Relaxed structures: amorphous Bi63Pb24Zn13 oxide

A learned potential made each cell by melting and quenching, and DFT then relaxed it at 0 K.

A cell of the glass, with its volume free (Bi28O58Pb10Zn6), relaxed in r2SCAN+rVV10:
102
Lattice="12.6165 0 0 0 12.6165 0 0 0 12.6165" pbc="T T T"
O 0.165 2.513 0.142
O 1.763 5.572 0.087
Zn 7.52 2.399 0.191
O 5.711 10.403 0.475
O 7.063 4.175 0.608
Pb 4.521 12.306 0.669
Bi 2.963 7.208 0.756
Bi 4.286 3.753 0.913
O 8.639 11.746 1.128
O 1.439 0.284 1.225
Zn 1.029 4.093 1.19
O 2.891 10.529 1.309
O 10.879 0.476 1.467
O 7.999 6.564 1.824
Bi 0.851 10.854 1.764
O 11.986 4.773 1.944
O 4.421 5.652 1.881
Bi 7.452 10.218 1.911
O 2.585 3.324 2.101
Bi 0.047 1.37 2.376
O 5.44 2.872 2.444
O 9.259 3.449 2.408
Pb 10.037 7.398 2.369
Bi 7.483 4.637 2.642
O 2.004 7.199 2.583
Bi 8.966 0.827 2.667
O 5.738 11.452 2.763
Bi 4.077 9.91 3.127
Bi 10.899 4.076 3.615
O 0.454 12.192 3.563
O 9.174 8.934 3.651
O 8.199 11.631 3.747
Bi 4.268 1.879 3.923
Bi 3.388 5.506 3.945
O 1.817 9.792 3.913
O 9.76 5.835 3.998
O 10.473 1.275 4.098
O 3.718 11.66 4.331
Pb 0.825 7.896 4.439
Bi 7.335 7.989 4.72
O 6.119 1.344 4.776
O 5.286 6.102 4.796
O 5.455 9.166 4.911
Zn 9.281 10.481 4.902
Bi 6.343 11.847 5.006
O 4.205 3.605 5.175
O 2.774 7.269 5.246
Bi 1.923 11.254 5.421
Pb 11.722 0.389 5.653
Bi 6.17 4.447 5.877
O 10.761 11.062 5.936
O 8.051 9.42 6.149
O 7.71 6.385 6.273
O 8.217 12.341 6.329
O 10.085 4.11 6.468
Bi 10.002 6.246 6.519
Bi 4.321 8.063 6.517
O 0.503 9.593 6.503
O 3.202 9.936 6.711
Pb 8.385 1.747 7.244
O 10.615 1.443 7.466
Bi 11.235 9.604 7.45
O 12.031 5.682 7.587
Bi 11.597 3.411 7.785
O 5.698 5.047 7.79
Zn 1.71 9.124 7.938
Bi 8.02 11.04 8
O 6.113 11.932 8.082
O 2.727 7.425 8.193
Pb 7.004 6.714 8.417
O 9.21 6.263 8.519
O 5.057 9.35 8.749
Bi 4.08 11.225 8.663
O 8.717 0.335 9.004
O 0.074 8.243 8.969
O 11.5 11.081 8.957
Zn 10.703 0.265 9.085
Bi 0.803 6.263 9.054
O 10.466 3.636 9.556
O 2.483 9.906 9.665
Zn 10.129 5.521 10.02
Pb 3.704 8.074 10.047
Bi 6.607 0.504 10.317
O 11.449 1.115 10.749
O 11.983 5.867 10.687
Pb 9.471 8.513 10.742
O 4.936 11.688 10.696
Bi 0.289 9.801 10.799
O 7.703 11.343 10.781
Bi 6.329 9.802 11.201
O 9.268 6.396 11.529
Pb 1.068 0.741 11.614
Bi 10.842 2.958 11.709
O 11.286 8.732 11.894
O 1.313 8.176 12.05
O 9.158 1.622 12.162
Bi 10.125 12.203 12.197
O 12.505 11.495 12.254
O 6.243 1.107 12.361
Pb 7.232 6.513 12.368
O 8 8.882 12.428
Bi 12.321 6.776 12.579

A cell of the glass, with its volume free (Bi28O58Pb11Zn5), relaxed in r2SCAN+rVV10:
102
Lattice="12.3467 0 0 0 12.3467 0 0 0 12.3467" pbc="T T T"
Bi 2.864 7.192 0.014
Bi 12.183 8.86 0.066
Pb 3.285 11.384 0.177
O 10.209 7.967 0.444
O 7.069 0.895 0.727
O 2.971 5.114 0.807
Pb 5.945 2.896 1.068
O 4.599 7.941 1.071
O 10.429 11.972 1.144
Bi 9.237 1.394 1.169
O 7.286 8.118 1.196
Bi 0.391 1.578 1.274
Bi 8.939 9.491 1.278
O 0.16 4.387 1.577
O 1.655 7.968 1.63
O 2.231 2.499 1.823
O 3.564 10.522 2.242
O 11.526 9.462 2.343
O 0.909 12.194 2.357
O 7.416 3.449 2.593
Pb 6.546 11.735 2.579
Bi 7.702 5.624 2.804
O 11.466 2.052 2.892
Pb 2.035 4.55 2.927
O 8.492 0.625 3.029
Bi 11.228 7.428 3.012
O 5.415 1.27 3.064
Pb 10.605 4.125 3.122
O 5.64 5.995 3.059
Bi 5.36 8.09 3.162
Bi 2.048 9.432 3.187
Pb 11.226 11.534 3.163
Bi 3.223 0.794 3.292
O 9.193 7.599 3.66
O 3.431 8.102 4.122
O 12.093 5.338 4.289
Pb 7.453 2.028 4.44
O 2.578 2.354 4.699
O 12.087 8.179 4.839
O 7.994 5.374 4.897
O 9.911 3.046 5.015
O 6.88 11.944 4.955
O 3.431 12.073 5.223
Bi 11.558 1.743 5.504
O 5.799 7.383 5.486
Zn 5.16 11.494 5.522
Bi 8.472 7.36 5.825
Zn 8.453 11.399 5.827
Bi 5.795 5.065 6.028
O 10.103 0.254 6.07
Bi 12.338 6.489 6.106
O 9.498 9.736 6.082
Bi 11.544 10.147 6.452
Bi 3.033 1.623 6.62
O 10.28 6.281 6.59
Bi 4.18 8.022 6.641
O 5.34 10.02 6.681
Pb 9.319 4.117 6.97
O 1.091 0.828 7.116
O 4.121 5.864 7.173
O 11.482 2.968 7.345
O 5.717 3.261 7.432
O 7.247 5.892 7.393
O 11.953 8.382 7.522
O 2.153 3.345 7.768
Zn 9.59 0.408 7.943
O 7.898 11.503 7.874
Bi 6.341 1.355 8.06
Zn 8.901 9.915 8.14
O 8.357 1.967 8.336
O 10.631 10.885 8.364
Pb 2.512 5.314 8.64
O 5.355 8.126 8.582
Bi 0.507 2.09 8.749
O 8.79 8.139 8.673
Bi 5.676 10.234 8.719
Zn 7.063 7.084 8.899
O 3.743 11.039 9.123
Bi 10.745 7.388 9.184
O 10.894 1.033 9.311
Bi 1.926 10.033 9.466
Pb 6.068 4.215 9.743
O 5.97 1.838 10.074
O 0.849 11.703 10.145
Pb 9.418 2.636 10.225
O 9.57 5.646 10.171
O 3.888 4.629 10.299
O 11.407 9.09 10.352
Bi 11.066 11.463 10.405
O 6.872 6.814 10.818
O 1.016 3.969 10.977
Bi 7.022 12.169 11.205
O 9.035 0.719 11.304
O 2.481 9.495 11.448
Bi 2.929 3.479 11.833
O 7.437 3.905 11.822
O 0.486 6.876 11.772
O 8.021 10.177 11.796
Bi 8.405 5.855 11.879
Bi 6.052 8.765 11.922
Bi 11.872 5.014 12.023
O 5.434 10.945 12.336

A cell of the glass, with its volume free (Bi26O55Pb10Zn6), relaxed in r2SCAN+rVV10:
97
Lattice="12.1647 0 0 0 12.1647 0 0 0 12.1647" pbc="T T T"
Bi 1.872 2.3 0.003
O 6.154 2.249 0.127
O 11.589 0.964 0.285
O 9.497 2.95 0.434
O 2.196 6.331 0.44
O 0.414 3.968 0.463
O 11.177 10.239 0.522
O 2.191 9.992 0.632
O 4.807 7.446 0.657
Bi 9.851 11.979 0.675
O 3.344 3.612 0.83
Zn 10.583 4.459 0.826
Pb 4.424 10.795 1.003
O 7.887 7.278 1.17
O 5.7 4.847 1.29
O 3.688 0.801 1.503
Bi 10.662 7.797 1.659
Bi 5.055 2.77 1.815
Pb 2.546 8.041 1.894
Zn 0.512 10.26 1.936
Zn 11.987 1.393 2.184
O 10.917 5.694 2.236
Bi 6.15 6.965 2.272
O 1.464 2.285 2.401
O 0.321 8.41 2.514
O 5.89 9.238 2.501
Pb 1.328 4.537 2.564
Bi 7.88 10.017 2.716
O 10.207 1.151 2.81
O 0.741 11.861 2.925
O 3.529 10.612 3.049
Pb 8.412 2.491 3.273
Bi 2.703 0.409 3.364
O 6.951 11.72 3.496
Zn 4.898 9.733 4.203
O 9.926 10.659 4.151
O 8.019 8.694 4.33
O 11.962 3.827 4.374
Pb 3.634 5.964 4.39
O 8.834 4.393 4.453
Pb 10.685 5.558 4.536
O 5.535 4.874 4.828
Bi 10.67 0.348 4.869
O 2.895 3.6 4.913
O 4.671 7.947 4.959
O 8.808 1.323 5.227
Bi 6.704 0.158 5.545
Pb 7.361 5.872 5.456
Bi 1.124 2.625 5.572
Bi 9.375 9.466 5.822
O 5.075 10.862 5.796
Pb 4.788 3.139 6.103
O 2.529 6.653 6.251
Zn 3.703 8.192 6.516
O 7.977 10.913 6.509
O 10.656 11.223 6.824
O 7.187 4.529 7.275
O 1.179 3.679 7.37
Pb 8.626 2.85 7.454
O 0.894 0.97 7.562
Bi 3.671 11.553 7.588
O 4.073 4.607 7.67
O 6.959 1.486 7.817
Bi 0.519 11.09 7.829
Bi 2.178 5.546 8.013
O 3.533 9.272 7.994
Pb 6.526 9.496 8.016
O 3.868 1.606 8.298
Zn 1.965 2.245 8.673
Bi 5.775 5.553 8.705
O 5.453 11.417 8.666
Bi 9.311 11.784 8.715
O 11.561 6.938 9.041
Bi 9.95 5.541 9.053
O 8.523 9.94 9.168
O 2.304 11.41 9.443
Bi 5.661 1.46 9.487
O 11.371 11.279 9.491
O 3.607 6.647 9.579
O 8.64 3.253 9.833
O 5.802 3.773 9.894
O 8.828 7.055 9.882
Bi 3.53 8.721 10.07
O 5.665 8.777 10.05
O 0.844 9.113 10.22
O 1.814 3.37 10.264
Bi 10.934 8.571 10.294
Bi 10.437 2.362 10.768
O 9.243 0.468 10.873
O 10.749 4.793 10.885
O 6.425 6.092 10.909
Bi 0.734 5.596 11.105
Bi 7.347 7.966 11.225
Bi 0.979 11.024 11.157
Bi 7.35 3.96 11.573
Bi 4.231 5.562 11.855
O 11.476 7.218 11.964

A cell of the glass, with its volume free (Bi28O59Pb11Zn6), relaxed in r2SCAN+rVV10:
104
Lattice="12.285 0 0 0 12.285 0 0 0 12.285" pbc="T T T"
Pb 9.26 0.892 0.206
O 8.764 6.031 0.332
O 8.422 2.953 0.387
O 4.822 7.72 0.595
Bi 5.522 9.736 0.796
O 7.499 8.592 0.95
Bi 9.238 9.812 0.884
O 3.177 10.562 1.034
O 2.136 6.744 1.093
O 10.867 8.416 1.226
Zn 1.723 4.917 1.404
Pb 1.365 8.893 1.439
O 3.188 3.532 1.649
O 7.433 11.729 1.619
Pb 7.139 6.481 1.699
Pb 5.508 0.685 1.835
Bi 10.613 6.416 1.777
Pb 1.296 1.94 2.012
Zn 3.839 7.046 2.101
Zn 8.104 2.911 2.284
O 9.495 1.252 2.43
O 0.687 4.267 2.883
O 8.948 6.896 3.036
O 9.289 10.126 3.016
O 6.504 2.158 3.134
O 3.331 8.687 3.103
O 3.069 1.05 3.176
Bi 2.899 11.106 3.215
O 4.994 11.272 3.39
Bi 4.417 3.922 3.624
O 3.992 6.038 3.692
Bi 8.462 12.062 3.651
O 11.476 6.54 3.825
Bi 10.886 2.761 3.874
O 8.493 4.004 3.884
O 0.246 1.428 4.331
Pb 11.246 9.623 4.396
Bi 7.544 8.745 4.566
Bi 0.818 5.349 4.694
Zn 2.158 1.616 4.819
O 10.308 11.561 4.864
Bi 9.536 6.048 4.993
O 2.828 3.493 5.06
Bi 3.571 7.962 5.065
Bi 7.43 2.764 5.33
O 9.7 1.896 5.431
O 7.334 6.703 5.355
O 3.076 10.12 5.436
O 11.617 4.113 5.515
O 9.534 8.394 5.481
O 5.436 8.865 5.522
O 5.688 4.226 5.613
O 7.418 10.564 5.81
Bi 5.169 11.064 5.842
O 2.44 0.342 6.293
Bi 11.239 0.428 6.339
O 12.217 10.612 6.557
Zn 4.003 4.029 6.692
O 11.404 6.732 6.674
O 8.09 4.109 6.994
Bi 6.681 5.751 7.159
Bi 1.912 10.788 7.318
O 3.786 5.79 7.396
O 4.052 2.314 7.599
O 6.99 0.847 7.709
Bi 1.932 2.026 7.732
Bi 10.273 8.163 7.678
O 1.014 4.887 7.809
Bi 11.152 4.799 7.867
Bi 2.045 6.831 7.925
O 9.836 12.225 7.908
O 8.498 6.934 8.012
O 4.816 10.622 8.005
Pb 7.979 11.16 7.963
Pb 8.589 2.41 8.591
O 1.348 0.194 8.785
Pb 5.22 1.065 9.049
Bi 5.499 8.956 9.105
O 0.294 9.035 9.171
O 3.594 8.104 9.344
O 10.871 6.589 9.353
O 11.689 3.557 9.701
Bi 11.417 10.779 9.693
O 2.297 2.749 9.778
O 6.663 2.706 9.798
Zn 1.179 4.404 9.904
O 1.531 6.361 9.974
O 6.499 6.048 10.217
O 8.791 4.563 10.255
Bi 8.517 6.756 10.32
O 10.337 9.26 10.722
Bi 0.515 1.308 10.804
Bi 12.057 7.745 10.799
O 5.392 9.978 10.956
Pb 2.715 10.889 11.099
Bi 6.942 4.142 11.31
Bi 3.298 6.991 11.272
O 0.358 11.378 11.387
O 1.998 8.691 11.557
Bi 3.365 2.992 11.748
Pb 10.704 4.082 11.674
O 1.584 4.145 11.88
O 2.304 1.191 12.104
O 11.225 1.969 12.27

A cell of the glass, with its volume free (Bi28O58Pb11Zn5), relaxed in r2SCAN+rVV10:
102
Lattice="12.523 0 0 0 12.523 0 0 0 12.523" pbc="T T T"
Bi 9.441 1.868 0.041
Bi 2.365 4.288 0.221
Bi 10.666 10.962 0.229
O 5.153 8.425 0.254
O 7.281 1.628 0.357
O 11.733 8.885 0.411
Pb 1.599 7.836 0.532
O 0.508 5.63 0.926
O 8.961 12.348 0.958
Bi 11.061 4.941 1.106
O 4.168 5.281 1.199
Bi 7.217 8.25 1.288
Zn 0.33 1.533 1.371
O 6.685 10.358 1.447
O 2.124 0.494 1.561
Zn 3.868 1.509 1.574
O 11.932 12.384 1.746
O 5.362 0.279 1.763
O 6.572 3.693 1.771
Zn 10.589 8.314 1.885
O 10.119 10.111 2.15
O 9.269 2.486 2.279
O 10.413 6.543 2.333
Bi 4.761 10.944 2.457
Bi 1.085 11.48 2.602
Bi 7.179 1.884 2.709
O 6.122 7.05 2.658
O 0.014 2.819 2.76
O 3.782 2.973 2.83
Bi 5.234 4.754 2.965
Bi 8.341 11.003 3.182
O 8.068 8.861 3.292
Bi 1.847 3.687 3.583
Pb 10.745 2.157 3.974
O 6.068 10.626 4.086
O 3.767 12.23 4.27
Bi 11.88 6 4.381
O 0.762 12.447 4.406
O 6.393 3.121 4.486
O 10.657 4.332 4.547
Pb 6.372 8.147 4.651
O 9.241 10.681 5.155
O 2.054 2.483 5.293
O 1.019 5.071 5.348
Bi 9.976 8.668 5.36
Zn 5.392 11.995 5.37
O 7.154 0.4 5.608
Bi 2.379 0.44 5.661
O 8.278 7.407 5.726
Pb 3.678 5.244 6.041
O 10.924 6.468 6.201
Pb 8.957 5.288 6.295
Bi 6.52 2.484 6.452
O 4.706 1.367 6.86
Bi 7.975 11.399 6.902
Pb 0.491 3.717 7.081
Pb 3.221 9.151 7.1
O 5.099 11.024 7.055
O 5.45 4.441 7.192
O 4.119 7.021 7.391
O 10.196 8.995 7.402
O 9.484 0.175 7.692
O 2.517 4.472 7.718
O 1.385 8.346 8.255
Bi 11.212 7.189 8.358
Bi 11.453 0.091 8.527
O 9.579 5.715 8.488
Bi 5.759 6.266 8.498
Bi 4.901 12.492 8.544
O 6.994 12.489 8.626
O 0.118 5.25 8.85
Pb 3.686 3.159 9.139
O 3.302 10.128 9.119
Bi 8.301 1.71 9.305
O 1.118 1.83 9.41
Bi 2 6.203 9.495
O 10.783 1.75 9.626
Pb 9.144 9.929 9.617
O 4.772 5.06 9.915
Bi 1.237 9.66 9.931
O 11.1 11.013 9.853
O 6.141 1.936 10.062
O 4.954 7.756 10.09
O 10.012 7.961 10.152
Bi 12.365 3.241 10.351
O 1.978 4.204 10.593
Pb 8.726 5.851 10.552
O 8.777 0.432 10.906
O 0.689 7.677 10.851
Bi 4.606 9.649 10.931
O 8.42 3.408 11.17
Pb 2.246 0.873 11.334
Zn 11.34 7.642 11.517
O 2.649 9.472 11.657
Bi 6.199 3.151 11.776
O 10.574 5.853 11.787
O 2.902 6.347 11.811
O 8.738 10.13 11.918
Bi 5.02 6.388 11.966
O 0.676 2.236 12.178
O 3.781 2.345 12.235
Bi 7.325 11.837 12.182

A cell of the glass, with its volume free (Bi28O58Pb10Zn6), relaxed in r2SCAN+rVV10:
102
Lattice="12.5617 0 0 0 12.5617 0 0 0 12.5617" pbc="T T T"
Bi 9.253 8.991 0.141
O 5.492 2.522 0.193
Bi 1.747 11.422 0.426
O 2.385 3.818 0.488
Bi 0.305 8.165 0.465
O 7.215 12.522 0.476
O 11.381 6.294 0.665
O 9.586 11.018 0.665
Zn 6.574 4.069 0.948
O 4.872 10.532 0.938
Zn 6.852 10.69 0.946
Bi 0.403 4.771 1.242
Zn 11.383 11.115 1.175
O 1.425 6.688 1.515
O 1.669 9.578 1.519
O 4.792 4.798 1.587
O 11.296 9.078 1.631
O 7.721 9.137 1.703
Bi 3.669 2.989 1.908
O 0.231 12.172 1.852
Pb 9.364 5.723 2.065
O 7.487 3.647 2.528
Bi 9.024 2.24 2.836
O 10.403 3.824 2.824
O 7.002 6.414 2.962
Bi 6.208 8.342 3.101
Pb 4.112 12.25 3.248
O 2.268 1.137 3.493
Bi 2.335 8.747 3.52
O 3.067 4.005 3.698
O 10.405 6.744 3.737
Bi 5.6 5.082 3.896
Bi 10.701 8.756 3.915
Bi 0.488 12.501 4.019
O 11.42 1.362 4.089
O 2.588 10.8 4.066
O 4.588 6.944 4.224
O 0.311 8.99 4.21
O 7.546 8.728 4.661
O 8.919 2.544 4.949
Bi 1.708 5.335 4.908
Bi 11.065 3.086 5.24
O 4.421 0.115 5.359
Bi 3.019 2.183 5.396
O 1.141 3.368 5.547
O 4.723 9.565 5.529
O 2.282 7.928 5.717
O 6.672 5.404 5.879
Zn 3.498 11.062 5.909
O 1.517 0.765 6.004
Pb 8.179 7.063 6.074
O 11.106 8.309 6.105
Pb 6.724 10.322 6.108
O 3.275 5.259 6.316
Bi 4.343 7.567 6.397
Bi 0.543 9.162 6.498
Pb 7.457 3.435 6.602
O 0.1 5.486 6.64
O 12.001 11.532 6.8
O 11.079 1.879 7.182
O 9.321 4.356 7.352
O 6.933 8.474 7.366
O 2.274 10.937 7.385
Bi 10.194 12.543 7.356
Bi 11.098 6.547 7.504
Bi 1.008 0.014 7.822
O 3.302 2.569 7.968
Pb 0.656 3.659 7.975
Bi 4.091 4.51 8.262
O 0.124 7.761 8.384
O 3.261 8.13 8.446
O 5.341 10.608 8.396
Zn 1.805 6.918 8.592
Bi 5.852 0.229 8.656
O 2.219 5.141 9.039
O 11.44 4.721 9.089
Bi 9.674 3.385 9.206
O 7.617 11.552 9.256
O 10.822 12.387 9.324
O 7.437 3.899 9.368
Bi 3.397 10.073 9.378
Bi 6.946 9.445 9.487
O 4.057 0.134 9.832
Pb 11.891 10.429 9.923
Pb 2.782 1.988 10.157
Pb 7.626 5.898 10.311
O 4.297 3.594 10.385
O 6.525 1.196 10.513
O 5.043 9.122 10.632
O 9.945 9.958 10.67
Zn 6.211 3.152 10.785
O 9.517 4.853 10.964
Bi 11.378 5.917 10.99
Bi 8.82 11.897 11.217
O 2.534 9.715 11.609
O 0.151 4.509 11.706
O 7.584 10.127 11.685
O 6.406 4.961 11.811
Pb 3.879 5.269 11.998
O 12.502 10.991 12.019
Bi 5.38 0.496 12.216
Bi 4.173 8.825 12.553
